Relaxed surfaces of BiInO2 (P63/mmc)

Miller indices refer to the conventional cell with roughly a = 3.4 Å, c = 14.0 Å. A slab's termination, or an adsorbate's site, needn't be the most stable one. Unless it was free, the lattice is the bulk crystal's, which may come from another functional.

A (10-11) slab (16 Bi, 16 In and 32 O atoms), relaxed in r2SCAN:
64
Lattice="6.6945 0 0 1.6736 14.1189 0 0 0 25.8082" pbc="T T F"
In 1.673 14.098 7.233
O 1.674 8.037 8.136
O 5.021 8.032 8.14
Bi 1.674 10.34 8.307
Bi 5.021 10.407 8.339
O 1.522 0.918 8.582
O 5.173 0.918 8.583
Bi 1.645 3.037 8.809
Bi 5.05 3.039 8.811
In 3.353 6.925 8.834
In 6.689 6.926 8.833
O 1.674 12.57 9.013
O 5.021 12.436 9.198
O 1.673 5.598 9.396
O 5.022 5.585 9.412
In 3.369 13.51 10.037
In 6.673 13.51 10.037
O 3.344 7.494 10.916
O 6.698 7.497 10.915
Bi 3.341 9.844 11.161
Bi 6.7 9.845 11.161
O 3.347 0.301 11.257
O 6.695 0.287 11.278
In 1.672 6.178 11.518
In 5.022 6.18 11.524
Bi 3.347 2.582 11.595
Bi 6.695 2.553 11.607
O 3.335 12.085 11.756
O 6.707 12.086 11.756
O 3.345 4.917 12.175
O 6.697 4.92 12.179
In 1.674 12.937 12.91
In 5.021 12.921 12.898
O 1.676 6.821 13.633
O 5.018 6.818 13.629
O 3.36 13.772 14.052
O 6.682 13.771 14.052
Bi 1.674 9.156 14.213
Bi 5.021 9.185 14.201
In 3.349 5.56 14.29
In 6.693 5.559 14.285
O 5.02 11.452 14.53
Bi 1.68 1.894 14.647
Bi 5.015 1.893 14.648
O 1.674 11.437 14.551
O 1.677 4.244 14.893
O 5.018 4.242 14.893
In 3.326 12.347 15.771
In 6.716 12.347 15.771
O 3.348 6.14 16.412
O 6.694 6.153 16.396
O 1.673 13.421 16.61
O 5.021 13.287 16.795
In 1.668 4.813 16.975
In 5.026 4.812 16.975
Bi 3.375 8.701 16.999
Bi 6.666 8.7 16.997
O 3.499 10.821 17.226
O 6.542 10.82 17.225
Bi 6.695 1.332 17.469
Bi 3.347 1.398 17.501
O 3.347 3.701 17.672
O 6.695 3.706 17.668
In 5.022 11.759 18.575

A (21-30) slab (20 Bi, 20 In and 40 O atoms), relaxed in r2SCAN:
80
Lattice="8.856 0 0 0 13.8182 0 0 0 25.0513" pbc="T T F"
Bi 0.703 10.364 7.325
O 0.745 7.963 7.388
O 0.745 12.764 7.388
In 2.436 0.026 7.851
In 2.436 6.883 7.851
O 4.161 1.102 8.027
Bi 4.262 3.455 7.977
O 4.161 5.807 8.027
Bi 6.278 10.364 8.245
O 6.41 8.058 8.473
O 6.41 12.669 8.473
In 8.221 7.103 8.808
In 8.221 13.624 8.808
Bi 1.089 3.455 8.999
O 1.121 1.091 9.165
O 1.121 5.818 9.165
Bi 3.195 10.364 9.327
O 3.164 8.013 9.509
O 3.164 12.714 9.509
In 5.085 6.911 9.699
In 5.085 13.816 9.699
Bi 6.898 3.455 9.96
O 6.97 1.071 10.113
O 6.97 5.838 10.113
Bi 0.04 10.364 10.441
O 0.038 8.03 10.634
O 0.038 12.698 10.634
In 1.914 0.005 10.95
In 1.914 6.904 10.95
Bi 3.786 3.455 11.085
O 3.809 1.079 11.214
O 3.809 5.83 11.214
Bi 5.781 10.364 11.514
O 5.705 7.986 11.597
O 5.705 12.742 11.597
In 7.56 0.013 12.006
In 7.56 6.896 12.006
O 0.607 1.088 12.326
Bi 0.614 3.455 12.25
O 0.607 5.821 12.326
O 2.556 7.997 12.726
O 2.556 12.73 12.726
Bi 2.549 10.364 12.801
In 4.459 6.922 13.045
In 4.459 13.806 13.045
O 6.314 1.077 13.454
Bi 6.238 3.455 13.537
O 6.314 5.832 13.454
O 8.209 7.988 13.837
O 8.209 12.739 13.837
Bi 8.233 10.364 13.966
In 1.249 6.914 14.102
In 1.249 13.814 14.102
O 3.125 1.121 14.418
O 3.125 5.789 14.418
Bi 3.123 3.455 14.61
O 5.049 7.98 14.938
O 5.049 12.747 14.938
Bi 5.121 10.364 15.091
In 6.933 0.002 15.353
In 6.933 6.907 15.353
O 8.855 1.104 15.543
O 8.855 5.805 15.543
Bi 8.824 3.455 15.724
O 2.042 8 15.887
O 2.042 12.727 15.887
Bi 2.074 10.364 16.053
In 3.798 0.194 16.243
In 3.798 6.715 16.243
O 5.609 1.149 16.578
O 5.609 5.76 16.578
Bi 5.741 3.455 16.806
O 7.858 8.011 17.024
O 7.858 12.716 17.024
Bi 7.757 10.364 17.074
In 0.727 6.935 17.2
In 0.727 13.792 17.2
O 2.417 1.054 17.663
Bi 2.46 3.455 17.726
O 2.417 5.855 17.663

A (20-21) slab (16 Bi, 16 In and 32 O atoms), relaxed in r2SCAN with the first 27 atoms held:
64
Lattice="3.3473 0 0 1.6736 27.7879 0 0 0 27.1932" pbc="T T F"
O 1.674 5.095 11.314
Bi 1.674 23.546 11.306
O 1.674 25.911 11.554
In 3.347 20.009 11.907
O 1.674 14.108 12.26
O 3.347 7.135 12.5
Bi 1.674 16.473 12.508
In 3.347 26.881 12.628
Bi 3.347 9.501 12.748
O 1.674 18.838 12.756
O 3.347 11.866 12.996
In 1.674 5.964 13.349
O 3.347 0.062 13.701
Bi 3.347 2.428 13.949
O 3.347 20.878 13.941
In 1.674 12.836 14.069
O 3.347 4.793 14.197
Bi 3.347 23.243 14.189
O 3.347 25.609 14.437
In 1.674 19.707 14.79
O 3.347 13.805 15.143
O 1.674 6.833 15.383
Bi 3.347 16.17 15.391
In 1.674 26.578 15.511
Bi 1.674 9.198 15.631
O 3.347 18.536 15.639
O 1.674 11.563 15.879
O 3.347 12.596 7.372
In 1.674 13.174 8.31
O 3.347 21.529 8.378
Bi 3.347 23.862 8.429
O 3.347 26.198 8.793
In 1.674 20.475 9.143
O 3.347 14.428 9.484
O 1.674 7.387 9.733
Bi 3.347 16.645 9.661
Bi 1.674 9.709 9.821
In 1.674 27.047 9.757
O 3.347 19.199 9.867
O 1.674 12.061 10.234
In 3.347 6.361 10.518
O 1.674 0.363 10.783
Bi 1.674 2.71 11.102
In 3.347 13.107 11.192
O 1.674 21.227 11.178
In 3.347 5.677 16.202
O 3.347 27.607 16.502
In 3.347 12.639 16.944
O 1.674 20.573 16.862
Bi 1.674 2.135 16.965
O 1.674 4.504 17.015
Bi 1.674 22.936 17.054
O 1.674 25.346 17.352
In 3.347 19.265 17.637
O 1.674 13.546 17.884
O 3.347 6.594 18.268
Bi 1.674 15.843 18.258
In 3.347 26.469 18.335
Bi 3.347 8.861 18.355
O 1.674 18.233 18.395
In 1.674 5.252 19.036
O 1.674 27.33 19.303
Bi 3.347 1.847 19.749
O 3.347 4.232 19.792
